Relaxed surfaces of Al2TeO5 (P-1)

Miller indices refer to the conventional cell with roughly a = 4.9 Å, b = 7.5 Å, c = 6.3 Å, alpha = 60.0°, beta = 87.3°, gamma = 109.1°. A slab's termination, or an adsorbate's site, needn't be the most stable one. Unless it was free, the lattice is the bulk crystal's, which may come from another functional.

A (001) slab with H2O added as an adsorbate (16 Al, 2 H, 41 O and 8 Te atoms), relaxed in r2SCAN with the first 20 atoms held:
67
Lattice="-2.471 7.0693 0 -9.7685 0 0 0 0 23.7265" pbc="T T F"
Te -7.41 7.012 5.97
Te -2.527 7.012 5.971
O -8.944 1.374 6.783
O -4.06 1.374 6.784
O -11.404 5.604 6.814
O -6.52 5.604 6.813
O -9.058 7.025 6.907
O -4.174 7.025 6.908
O -6.464 2.703 6.985
O -1.58 2.703 6.985
O -8.927 4.309 7.022
O -4.043 4.309 7.022
Al -7.333 4.106 7.843
Al -2.449 4.106 7.844
Al -7.322 1.415 7.927
Al -2.438 1.415 7.928
Al -9.782 2.886 7.893
Al -4.898 2.886 7.893
Al -9.763 5.581 8.003
Al -4.878 5.581 8.003
O -8.21 2.714 8.828
O -3.327 2.715 8.828
O -10.676 4.263 8.858
O -5.789 4.263 8.858
O -10.537 7.041 8.907
O -5.656 7.042 8.913
O -5.714 1.4 9.024
O -0.832 1.398 9.028
O -8.15 5.634 9.071
O -3.267 5.632 9.081
Te -9.702 0.011 9.971
Te -4.824 0.012 9.971
Te -6.942 3.538 11.264
Te -2.087 3.489 11.266
O -10.985 4.964 12.118
O -6.089 2.133 12.216
O -1.18 2.106 12.24
O -6.097 4.976 12.181
O -8.599 3.562 12.31
O -3.746 3.558 12.268
O -8.494 0.788 12.431
O -3.608 0.827 12.378
O -8.475 6.322 12.385
O -3.592 6.392 12.358
Al -6.897 0.63 13.346
Al -2.049 0.662 13.281
Al -9.324 2.145 13.275
Al -4.463 2.126 13.325
Al -9.368 4.999 13.268
Al -4.442 5.031 13.274
Al -11.783 6.367 13.331
Al -6.926 6.486 13.384
O -5.326 0.824 14.247
O -10.214 6.28 14.214
O -5.321 6.325 14.203
O -0.425 0.789 14.274
O -10.096 3.558 14.322
O -5.208 3.576 14.336
O -2.838 4.969 14.297
O -7.742 2.14 14.436
O -2.832 2.162 14.419
O -7.731 4.982 14.431
H -0.534 1.064 15.25
Te -6.857 3.562 15.272
Te -1.942 3.546 15.367
O -0.855 1.993 16.4
H -1.438 1.563 17.035

A (001) slab with H2O added as an adsorbate (16 Al, 2 H, 41 O and 8 Te atoms), relaxed in r2SCAN with the first 20 atoms held:
67
Lattice="-2.471 7.0693 0 -9.7685 0 0 0 0 23.7265" pbc="T T F"
Te -7.41 7.012 5.97
Te -2.527 7.012 5.971
O -8.944 1.374 6.783
O -4.06 1.374 6.784
O -11.404 5.604 6.814
O -6.52 5.604 6.813
O -9.058 7.025 6.907
O -4.174 7.025 6.908
O -6.464 2.703 6.985
O -1.58 2.703 6.985
O -8.927 4.309 7.022
O -4.043 4.309 7.022
Al -7.333 4.106 7.843
Al -2.449 4.106 7.844
Al -7.322 1.415 7.927
Al -2.438 1.415 7.928
Al -9.782 2.886 7.893
Al -4.898 2.886 7.893
Al -9.763 5.581 8.003
Al -4.878 5.581 8.003
O -8.211 2.715 8.827
O -3.327 2.715 8.828
O -10.674 4.263 8.86
O -5.791 4.263 8.859
O -10.54 7.042 8.912
O -5.653 7.041 8.907
O -5.717 1.399 9.024
O -0.83 1.4 9.025
O -8.15 5.634 9.078
O -3.266 5.636 9.077
Te -9.706 0.014 9.972
Te -4.819 0.014 9.971
Te -6.973 3.512 11.257
Te -2.075 3.527 11.266
O -6.106 4.968 12.139
O -6.072 2.126 12.214
O -1.194 2.137 12.216
O -10.991 4.972 12.17
O -8.62 3.56 12.292
O -3.721 3.562 12.322
O -8.48 6.36 12.338
O -8.475 0.828 12.396
O -3.582 0.809 12.399
O -3.585 6.331 12.383
Al -9.357 5.029 13.241
Al -2.007 0.64 13.338
Al -6.899 0.656 13.293
Al -9.345 2.126 13.32
Al -4.458 2.123 13.284
Al -4.492 5.011 13.253
Al -6.917 6.444 13.343
Al -11.808 6.495 13.388
O -5.312 0.8 14.232
O -0.439 0.829 14.25
O -10.203 6.316 14.204
O -5.337 6.29 14.207
O -10.09 3.582 14.333
O -5.213 3.564 14.334
O -7.738 4.994 14.339
O -2.855 2.147 14.44
O -7.722 2.178 14.442
O -2.851 4.992 14.431
Te -6.854 3.606 15.308
Te -1.973 3.571 15.267
H -5.477 1.206 15.621
O -5.731 1.712 16.495
H -6.412 1.161 16.895

A (001) slab (16 Al, 40 O and 8 Te atoms), relaxed in r2SCAN with the first 20 atoms held:
64
Lattice="-2.471 7.0693 0 -9.7685 0 0 0 0 23.7265" pbc="T T F"
Te -7.41 7.012 5.97
Te -2.527 7.012 5.971
O -8.944 1.374 6.783
O -4.06 1.374 6.784
O -11.404 5.604 6.814
O -6.52 5.604 6.813
O -9.058 7.025 6.907
O -4.174 7.025 6.908
O -6.464 2.703 6.985
O -1.58 2.703 6.985
O -8.927 4.309 7.022
O -4.043 4.309 7.022
Al -7.333 4.106 7.843
Al -2.449 4.106 7.844
Al -7.322 1.415 7.927
Al -2.438 1.415 7.928
Al -9.782 2.886 7.893
Al -4.898 2.886 7.893
Al -9.763 5.581 8.003
Al -4.878 5.581 8.003
O -8.211 2.714 8.826
O -3.327 2.715 8.827
O -10.674 4.262 8.859
O -5.79 4.262 8.859
O -10.539 7.042 8.911
O -5.655 7.042 8.912
O -5.714 1.399 9.024
O -0.83 1.399 9.024
O -8.15 5.636 9.076
O -3.266 5.636 9.077
Te -9.704 0.014 9.973
Te -4.821 0.014 9.972
Te -6.975 3.526 11.256
Te -2.09 3.526 11.256
O -6.08 2.14 12.203
O -1.195 2.14 12.204
O -11 4.972 12.155
O -6.116 4.973 12.155
O -8.611 3.567 12.319
O -3.727 3.567 12.318
O -8.468 0.824 12.402
O -3.584 0.824 12.401
O -8.476 6.345 12.371
O -3.592 6.346 12.371
Al -9.387 5.027 13.228
Al -4.502 5.028 13.227
Al -6.897 0.652 13.336
Al -2.013 0.652 13.336
Al -9.357 2.124 13.301
Al -4.473 2.124 13.3
Al -11.817 6.501 13.384
Al -6.932 6.501 13.384
O -5.33 0.836 14.243
O -0.446 0.836 14.243
O -10.223 6.3 14.208
O -5.338 6.301 14.207
O -10.091 3.583 14.322
O -5.207 3.583 14.321
O -7.735 2.165 14.444
O -2.85 2.165 14.443
O -7.745 5.004 14.418
O -2.861 5.004 14.418
Te -6.854 3.595 15.259
Te -1.971 3.595 15.258
